Relaxed structures from a DFT study of a vacancy of S in free-standing monolayer GeS (puckered)

They can include metastable forms and reference structures, such as a clean host or a free molecule. Learned potentials proposed many of the starting structures, and made any amorphous part.

A slab (Ge98S97, charge -2), relaxed in r2SCAN+rVV10:
195
Lattice="24.7314 0 0 0 32.2437 0 0 0 19" pbc="T T F"
Ge 3.561 9.228 7.927
Ge 7.143 9.228 7.929
Ge 3.536 13.807 7.889
Ge 7.094 13.811 7.878
Ge 10.65 13.794 7.882
Ge 14.182 13.757 7.897
Ge 17.694 13.753 7.916
Ge 21.201 13.774 7.925
Ge 24.724 13.795 7.911
Ge 3.518 18.432 7.92
Ge 7.057 18.413 7.89
Ge 10.609 18.398 7.88
Ge 14.151 18.394 7.884
Ge 17.679 18.407 7.909
Ge 21.197 18.429 7.943
Ge 10.58 22.949 7.921
Ge 14.112 22.976 7.942
Ge 0.026 4.539 8.029
Ge 3.639 4.66 8.009
Ge 17.739 9.034 8.03
Ge 10.663 9.133 7.958
Ge 14.207 9.072 7.992
Ge 21.21 9.077 8.026
Ge 24.714 9.15 7.968
Ge 24.721 18.443 7.95
Ge 7.053 23.006 7.961
Ge 17.652 23.026 7.994
Ge 3.498 23.072 8.038
Ge 7.028 27.546 8.049
Ge 10.553 27.553 8.039
Ge 7.051 4.506 8.085
Ge 10.593 4.491 8.093
Ge 14.188 4.469 8.147
Ge 21.187 23.065 8.066
Ge 24.697 23.081 8.093
Ge 14.076 27.549 8.059
Ge 10.507 32.158 8.144
S 5.362 7.666 8.239
S 15.937 12.144 8.227
S 1.77 12.2 8.203
S 5.32 12.211 8.183
S 8.871 12.209 8.186
S 12.406 12.17 8.202
S 19.454 12.156 8.245
S 22.97 12.181 8.231
S 1.753 16.817 8.207
S 5.285 16.804 8.18
S 8.83 16.793 8.162
S 12.384 16.782 8.161
S 15.921 16.785 8.18
S 19.443 16.798 8.206
S 22.964 16.817 8.22
S 8.818 21.334 8.189
S 12.359 21.336 8.19
S 5.259 21.415 8.238
S 15.895 21.377 8.215
Ge 3.51 27.605 8.228
Ge 17.608 27.602 8.152
Ge 6.911 32.119 8.193
Ge 14.078 32.139 8.171
Ge 21.349 4.249 8.321
Ge 17.819 4.364 8.262
S 12.411 7.513 8.323
S 1.802 7.618 8.267
S 8.872 7.58 8.283
S 1.732 21.442 8.3
S 19.429 21.421 8.272
S 22.941 21.429 8.312
S 5.302 25.892 8.265
S 8.814 25.926 8.288
S 12.314 25.925 8.292
S 15.838 25.936 8.324
Ge 21.156 27.677 8.343
Ge 17.634 32.089 8.286
Ge 3.409 32.166 8.263
S 8.815 2.911 8.431
S 12.366 2.906 8.445
S 1.876 3.103 8.358
S 19.493 7.446 8.412
S 15.957 7.463 8.373
S 22.985 7.525 8.366
S 19.39 25.997 8.408
Ge 24.704 27.703 8.36
S 8.748 30.55 8.426
S 12.285 30.552 8.42
S 15.933 2.866 8.527
S 5.279 2.964 8.456
S 1.695 25.997 8.456
S 22.937 26.054 8.544
S 5.179 30.507 8.541
S 15.807 30.508 8.479
S 23.242 2.793 8.595
S 19.356 30.463 8.601
S 1.587 30.698 8.631
S 19.517 2.753 8.75
Ge 21.152 32.192 8.679
S 22.934 30.568 8.898
Ge 24.619 31.817 9.982
S 3.567 9.948 10.226
S 10.636 9.914 10.236
S 7.113 9.961 10.223
S 0.004 14.506 10.207
S 3.539 14.505 10.187
S 7.08 14.508 10.175
S 10.623 14.507 10.174
S 14.156 14.49 10.184
S 17.679 14.489 10.204
S 21.205 14.5 10.216
S 10.598 19.044 10.184
S 3.524 19.088 10.222
S 7.053 19.071 10.191
S 14.134 19.055 10.186
S 17.658 19.076 10.211
S 21.182 19.082 10.248
S 10.577 23.573 10.231
S 0.102 5.337 10.337
S 7.081 5.348 10.344
S 3.613 5.438 10.301
S 0.025 9.921 10.253
S 14.168 9.872 10.261
S 17.703 9.861 10.293
S 21.226 9.894 10.297
S 24.721 19.093 10.257
S 7.065 23.605 10.258
S 14.083 23.59 10.253
S 17.608 23.629 10.302
S 3.53 23.68 10.345
S 10.522 0.605 10.445
S 14.151 5.245 10.424
S 10.604 5.28 10.366
S 24.699 23.647 10.409
S 21.146 23.661 10.382
S 7.063 28.157 10.366
S 10.541 28.189 10.351
S 14.019 28.164 10.374
S 6.98 0.629 10.467
S 14.031 0.582 10.474
S 3.417 0.684 10.513
S 17.713 5.219 10.511
S 21.306 5.2 10.533
Ge 1.785 11.534 10.516
Ge 8.885 11.547 10.5
Ge 12.412 11.499 10.513
Ge 15.937 11.471 10.539
Ge 22.984 11.51 10.545
Ge 5.332 11.555 10.498
Ge 1.771 16.113 10.499
Ge 5.307 16.114 10.477
Ge 8.85 16.115 10.462
Ge 12.393 16.108 10.464
Ge 15.915 16.099 10.482
Ge 19.436 16.103 10.504
Ge 22.967 16.11 10.514
Ge 5.295 20.699 10.519
Ge 8.832 20.67 10.484
Ge 12.359 20.657 10.487
Ge 15.885 20.678 10.506
S 3.59 27.991 10.503
S 17.52 28.149 10.465
S 17.505 0.503 10.588
Ge 8.856 6.916 10.605
Ge 12.387 6.863 10.643
Ge 1.822 6.984 10.596
Ge 5.358 7.018 10.567
Ge 19.455 11.485 10.559
Ge 1.76 20.703 10.57
Ge 19.413 20.691 10.553
Ge 22.946 20.696 10.585
Ge 8.819 25.194 10.572
Ge 12.317 25.19 10.572
Ge 15.829 25.221 10.604
Ge 5.306 25.316 10.577
Ge 24.056 1.863 10.685
Ge 8.744 2.208 10.736
Ge 12.293 2.199 10.746
Ge 1.854 2.597 10.691
Ge 15.944 6.833 10.7
Ge 19.521 6.794 10.744
Ge 23.038 6.863 10.696
Ge 1.753 25.284 10.723
Ge 19.361 25.267 10.681
S 21.033 28.123 10.662
S 24.724 28.212 10.706
Ge 8.762 29.783 10.695
Ge 12.283 29.787 10.695
Ge 15.83 2.149 10.825
Ge 5.154 2.257 10.786
Ge 22.928 25.251 10.783
Ge 5.195 29.668 10.804
Ge 15.782 29.758 10.758
S 20.978 0.332 10.945
Ge 19.303 29.799 10.891
Ge 1.525 30.072 10.967
Ge 19.392 1.981 11.085
Ge 22.904 29.719 11.122
